Relaxed structures from a DFT study of Sn at the Σ5 (210)[001] symmetric tilt grain boundary in fcc Rh

They can include metastable forms and reference structures, such as a clean host or a free molecule. Learned potentials proposed many of the starting structures, and made any amorphous part.

A slab (Rh150, net moment 5.3 μB), relaxed in r2SCAN with the first 25 atoms held:
150
Lattice="9.5015 -4.2492 0 0 8.4984 0 0 0 37.74" pbc="T T F"
Rh 8.548 -3.457 17.471
Rh 2.847 0.792 17.471
Rh 6.647 0.792 17.471
Rh 0.946 5.041 17.471
Rh 4.747 5.041 17.471
Rh 6.647 -1.758 18.122
Rh 0.947 2.491 18.122
Rh 4.747 2.491 18.122
Rh 8.548 2.491 18.122
Rh 2.847 6.74 18.122
Rh 0.947 0.028 19.313
Rh 4.747 0.028 19.313
Rh 8.548 0.028 19.313
Rh 2.847 4.278 19.313
Rh 6.647 4.278 19.313
Rh 6.647 -1.56 20.485
Rh 0.947 2.688 20.485
Rh 4.747 2.688 20.485
Rh 8.548 2.688 20.485
Rh 2.847 6.938 20.485
Rh 8.548 -3.306 21.118
Rh 2.847 0.943 21.118
Rh 6.647 0.943 21.118
Rh 0.946 5.192 21.118
Rh 4.747 5.192 21.118
Rh 2.856 -0.075 6.507
Rh 6.65 -0.089 6.519
Rh 4.742 4.16 6.519
Rh 8.537 4.175 6.506
Rh 6.656 -2.631 7.259
Rh 0.946 1.578 7.303
Rh 4.735 1.619 7.258
Rh 8.512 1.619 7.285
Rh 2.88 5.869 7.284
Rh 4.748 -0.955 8.027
Rh 8.584 -0.935 8.013
Rh 2.807 3.314 8.013
Rh 6.642 3.295 8.027
Rh 0.944 7.522 8.015
Rh 8.548 -3.461 8.93
Rh 2.844 0.787 8.931
Rh 6.633 0.773 8.929
Rh 0.945 5.027 8.873
Rh 4.757 5.023 8.93
Rh 6.649 -1.754 9.783
Rh 0.945 2.506 9.769
Rh 4.742 2.495 9.783
Rh 8.552 2.487 9.776
Rh 2.839 6.736 9.776
Rh 0.945 -0.071 10.603
Rh 4.744 -0.068 10.605
Rh 8.553 -0.069 10.585
Rh 2.839 4.18 10.585
Rh 6.648 4.182 10.604
Rh 8.549 -2.622 11.462
Rh 2.843 1.628 11.462
Rh 6.639 1.629 11.451
Rh 0.945 5.875 11.464
Rh 4.753 5.879 11.451
Rh 2.85 -0.933 12.313
Rh 6.649 -0.929 12.322
Rh 0.946 3.322 12.318
Rh 4.745 3.321 12.322
Rh 8.543 3.316 12.313
Rh 0.946 0.763 13.129
Rh 4.745 0.761 13.132
Rh 8.542 0.76 13.122
Rh 2.851 5.009 13.123
Rh 6.648 5.01 13.132
Rh 4.746 -1.782 14.018
Rh 8.547 -1.779 14.019
Rh 2.846 2.47 14.019
Rh 6.647 2.467 14.018
Rh 0.946 6.711 14
Rh 2.847 -0.082 14.873
Rh 6.648 -0.081 14.873
Rh 0.947 4.166 14.877
Rh 4.747 4.168 14.873
Rh 8.548 4.167 14.874
Rh 6.647 -2.648 15.672
Rh 0.946 1.599 15.671
Rh 4.746 1.602 15.672
Rh 8.547 1.603 15.67
Rh 2.846 5.852 15.67
Rh 4.747 -0.913 16.567
Rh 8.548 -0.911 16.568
Rh 2.847 3.338 16.568
Rh 6.648 3.336 16.567
Rh 0.947 7.581 16.558
Rh 4.747 -0.755 22.038
Rh 8.548 -0.758 22.039
Rh 2.847 3.491 22.039
Rh 6.648 3.494 22.037
Rh 0.947 7.747 22.026
Rh 6.647 -2.474 22.911
Rh 0.946 1.778 22.911
Rh 4.747 1.776 22.912
Rh 8.547 1.773 22.91
Rh 2.848 6.022 22.909
Rh 2.847 0.09 23.714
Rh 6.646 0.089 23.712
Rh 0.947 4.341 23.717
Rh 4.748 4.338 23.712
Rh 8.548 4.34 23.714
Rh 4.747 -1.617 24.593
Rh 8.547 -1.619 24.598
Rh 2.846 2.631 24.598
Rh 6.647 2.633 24.593
Rh 0.946 6.889 24.572
Rh 8.553 0.937 25.45
Rh 2.842 5.186 25.45
Rh 0.946 0.935 25.455
Rh 4.747 0.936 25.46
Rh 6.647 5.186 25.46
Rh 6.643 -0.755 26.275
Rh 2.839 -0.75 26.266
Rh 0.945 3.492 26.276
Rh 4.75 3.494 26.275
Rh 8.554 3.499 26.265
Rh 8.545 -2.447 27.148
Rh 2.848 1.803 27.148
Rh 6.652 1.801 27.13
Rh 4.741 6.05 27.13
Rh 0.946 6.053 27.141
Rh 0.945 0.115 27.996
Rh 4.745 0.108 27.985
Rh 8.538 0.11 27.972
Rh 2.853 4.359 27.973
Rh 6.647 4.357 27.985
Rh 6.642 -1.594 28.826
Rh 0.945 2.65 28.808
Rh 4.75 2.655 28.826
Rh 8.543 2.668 28.803
Rh 2.849 6.917 28.803
Rh 0.944 5.181 29.642
Rh 8.542 -3.329 29.733
Rh 2.849 0.92 29.733
Rh 6.653 0.937 29.718
Rh 4.739 5.187 29.719
Rh 4.73 -0.771 30.499
Rh 8.506 -0.768 30.527
Rh 2.885 3.481 30.528
Rh 6.662 3.478 30.499
Rh 0.945 7.754 30.513
Rh 6.634 -2.468 31.251
Rh 0.945 1.804 31.259
Rh 4.759 1.781 31.251
Rh 8.586 1.774 31.262
Rh 2.807 6.023 31.262
Rh 0.945 4.327 32.027
